Relaxed surfaces of InCdAsS (Pca21)

Miller indices refer to the conventional cell with roughly a = 7.3 Å, b = 8.5 Å, c = 6.9 Å. A slab's termination, or an adsorbate's site, needn't be the most stable one. Unless it was free, the lattice is the bulk crystal's, which may come from another functional.

A (010) slab (8 As, 8 Cd, 8 In and 8 S atoms), relaxed in r2SCAN+rVV10:
32
Lattice="6.9232 0 0 0 7.303 0 0 0 29.1418" pbc="T T F"
S 2.676 0.519 7.092
S 6.138 3.132 7.092
Cd 0.306 0.968 7.664
Cd 3.768 2.683 7.664
In 6.799 4.211 9.267
As 2.494 4.274 9.254
In 3.337 6.743 9.267
As 5.956 6.68 9.254
In 6.798 0.566 11.426
In 3.337 3.086 11.426
As 2.493 0.612 11.457
As 5.955 3.04 11.457
Cd 0.044 4.305 13.494
Cd 3.506 6.649 13.494
S 2.615 4.24 13.57
S 6.077 6.714 13.57
S 2.615 0.589 15.572
Cd 0.044 0.654 15.648
Cd 3.506 2.998 15.648
S 6.077 3.063 15.572
In 6.798 4.217 17.716
As 2.493 4.263 17.685
In 3.337 6.737 17.716
As 5.955 6.691 17.685
As 2.494 0.623 19.887
In 6.799 0.56 19.875
As 5.956 3.029 19.887
In 3.337 3.092 19.875
Cd 0.306 4.62 21.478
Cd 3.768 6.335 21.478
S 2.676 4.171 22.05
S 6.138 6.784 22.05

A (100) slab (8 As, 8 Cd, 8 In and 8 S atoms), relaxed in r2SCAN+rVV10:
32
Lattice="6.9232 0 0 0 8.4025 0 0 0 26.648" pbc="T T F"
As 6.117 1.086 6.78
S 6.187 5.229 7.175
In 3.805 1.031 7.794
Cd 3.839 5.261 7.824
Cd 6.866 3.055 8.346
In 6.734 7.426 8.271
S 2.611 3.141 8.481
As 2.453 7.331 8.49
S 6.062 3.177 10.842
As 5.941 7.294 10.791
Cd 3.488 3.149 10.938
In 3.331 7.388 10.982
In 6.757 1.031 12.015
S 2.593 5.237 12.128
Cd 0.008 5.26 12.085
As 2.442 1.119 12.172
As 5.903 1.119 14.476
S 6.055 5.237 14.52
In 3.295 1.031 14.633
Cd 3.469 5.26 14.563
Cd 0.026 3.149 15.71
In 6.792 7.388 15.666
S 2.6 3.177 15.806
As 2.48 7.294 15.857
S 6.072 3.141 18.167
As 5.915 7.331 18.158
Cd 3.404 3.055 18.302
In 3.272 7.426 18.377
Cd 0.378 5.261 18.824
In 0.344 1.031 18.854
S 2.725 5.229 19.473
As 2.655 1.086 19.868

A (120) slab (12 As, 12 Cd, 12 In and 12 S atoms), relaxed in r2SCAN+rVV10:
48
Lattice="6.9232 0 0 0 16.8504 0 0 0 22.9915" pbc="T T F"
As 2.611 0.064 6.842
As 2.662 12.635 6.849
S 2.671 4.258 7.109
S 2.708 8.455 7.131
In 0.227 16.837 7.727
Cd 0.336 4.283 7.848
In 0.333 12.667 7.801
Cd 0.441 8.515 7.963
In 3.245 14.775 8.242
In 3.248 2.131 8.331
Cd 3.427 6.36 8.329
Cd 3.4 10.595 8.303
As 5.897 2.156 8.406
S 6.05 6.423 8.502
S 6.057 10.588 8.569
As 5.892 14.726 8.555
As 2.438 2.106 10.841
As 2.438 6.407 10.783
S 2.565 10.574 10.803
S 2.572 14.734 10.771
In 6.738 2.116 10.904
In 6.749 6.334 10.994
Cd 6.915 14.805 10.998
Cd 6.913 10.628 11.055
Cd 3.452 16.833 11.936
In 3.288 4.276 11.997
Cd 3.453 12.657 11.994
In 3.276 8.495 12.088
S 6.027 0.036 12.188
As 5.9 4.204 12.209
As 5.9 8.505 12.15
S 6.034 12.728 12.22
S 2.595 0.022 14.422
As 2.43 12.736 14.437
S 2.589 4.187 14.489
As 2.436 8.455 14.585
Cd 6.862 0.016 14.689
Cd 6.888 4.251 14.662
In 6.71 8.48 14.661
In 6.707 12.686 14.75
Cd 3.902 2.095 15.029
Cd 3.798 6.328 15.144
In 3.794 14.794 15.191
In 3.688 10.625 15.264
S 6.17 2.155 15.86
S 6.133 6.353 15.883
As 6.073 10.547 16.15
As 6.123 14.826 16.143

A (320) slab (20 As, 20 Cd, 20 In and 20 S atoms), relaxed in r2SCAN+rVV10:
80
Lattice="6.9232 0 0 0 29.1332 0 0 0 22.9035" pbc="T T F"
As 2.604 14.052 6.849
As 6.034 26.082 6.779
As 6.044 3.962 6.993
As 2.538 6.857 7.065
S 6.113 18.874 7.124
S 2.681 21.443 7.053
S 2.607 28.759 7.239
S 6.087 11.411 7.358
Cd 3.715 19.281 7.622
In 0.115 6.221 7.706
Cd 3.663 11.896 7.745
In 0.247 13.584 7.678
Cd 0.375 20.968 7.713
In 3.698 26.593 7.676
Cd 0.192 28.238 7.707
In 3.701 4.655 7.756
In 3.278 15.161 9.126
In 6.741 25.036 9.073
In 6.787 17.632 9.207
As 2.479 17.661 9.21
Cd 3.471 22.558 9.18
As 5.906 15.17 9.27
S 6.067 22.552 9.26
As 2.45 24.968 9.275
Cd 3.452 0.683 9.4
S 6.048 0.684 9.423
S 2.572 3.101 9.41
Cd 6.856 3.148 9.36
In 3.279 7.842 9.393
As 5.914 7.89 9.361
S 2.585 10.309 9.417
Cd 6.915 10.3 9.503
S 2.586 13.982 11.326
As 5.924 18.919 11.32
S 2.593 21.342 11.321
Cd 6.915 14.043 11.406
In 3.297 18.868 11.379
Cd 0.001 21.343 11.366
As 5.923 26.038 11.363
In 3.302 26.199 11.422
Cd 3.462 4.234 11.538
In 6.759 6.709 11.525
Cd 3.453 11.534 11.497
In 6.763 28.511 11.481
As 2.462 28.672 11.54
S 6.055 4.235 11.582
As 2.463 6.658 11.584
S 6.048 11.595 11.577
Cd 3.454 15.277 13.401
S 6.046 15.268 13.487
As 2.452 17.687 13.543
In 6.74 17.735 13.511
Cd 3.395 22.428 13.543
S 6.033 22.475 13.494
S 2.587 24.893 13.481
Cd 6.913 24.893 13.503
As 5.912 0.609 13.629
S 2.606 3.025 13.644
As 2.445 10.407 13.634
Cd 0.009 3.019 13.723
In 3.325 7.945 13.697
As 5.941 7.915 13.694
In 3.279 0.541 13.831
In 6.739 10.415 13.777
In 0.239 20.922 15.148
Cd 3.836 4.609 15.19
In 3.709 11.993 15.225
Cd 0.201 13.681 15.159
In 3.577 19.356 15.197
Cd 3.654 26.472 15.196
In 0.236 28.117 15.228
Cd 0.254 6.296 15.281
S 2.625 14.166 15.546
S 6.069 25.951 15.665
S 2.651 6.703 15.779
As 5.999 18.72 15.839
S 6.142 4.134 15.85
As 2.582 21.615 15.91
As 6.066 11.525 16.055
As 2.572 28.628 16.125

A (010) slab (12 As, 12 Cd, 12 In and 12 S atoms), relaxed in r2SCAN+rVV10 with the first 16 atoms held:
48
Lattice="6.9232 0 0 0 7.303 0 0 0 37.5443" pbc="T T F"
S 2.658 0.588 15.592
Cd 0.089 0.657 15.622
Cd 3.551 2.995 15.622
S 6.12 3.064 15.592
As 2.526 4.274 17.648
As 5.988 6.68 17.648
In 6.842 4.22 17.746
In 3.38 6.734 17.746
In 6.842 0.568 19.798
In 3.38 3.083 19.798
As 2.526 0.623 19.896
As 5.988 3.029 19.896
Cd 0.089 4.308 21.923
Cd 3.551 6.646 21.923
S 2.658 4.239 21.952
S 6.12 6.715 21.952
S 2.727 0.519 7.093
S 6.189 3.132 7.093
Cd 0.355 0.965 7.658
Cd 3.817 2.686 7.658
As 2.543 4.275 9.249
As 6.004 6.679 9.249
In 6.848 4.211 9.269
In 3.386 6.743 9.269
In 6.843 0.566 11.42
In 3.382 3.086 11.42
As 2.538 0.612 11.458
As 5.999 3.039 11.458
Cd 0.078 4.298 13.507
Cd 3.539 6.657 13.507
S 2.653 4.244 13.559
S 6.114 6.711 13.559
Cd 0.078 0.646 24.038
S 2.653 0.592 23.986
Cd 3.539 3.005 24.038
S 6.114 3.059 23.986
In 6.843 4.217 26.125
As 2.538 4.264 26.086
In 3.382 6.737 26.125
As 5.999 6.691 26.086
As 2.543 0.624 28.296
In 6.848 0.56 28.275
As 6.004 3.028 28.296
In 3.386 3.092 28.275
Cd 0.355 4.617 29.887
Cd 3.817 6.338 29.887
S 2.727 4.171 30.451
S 6.189 6.783 30.451
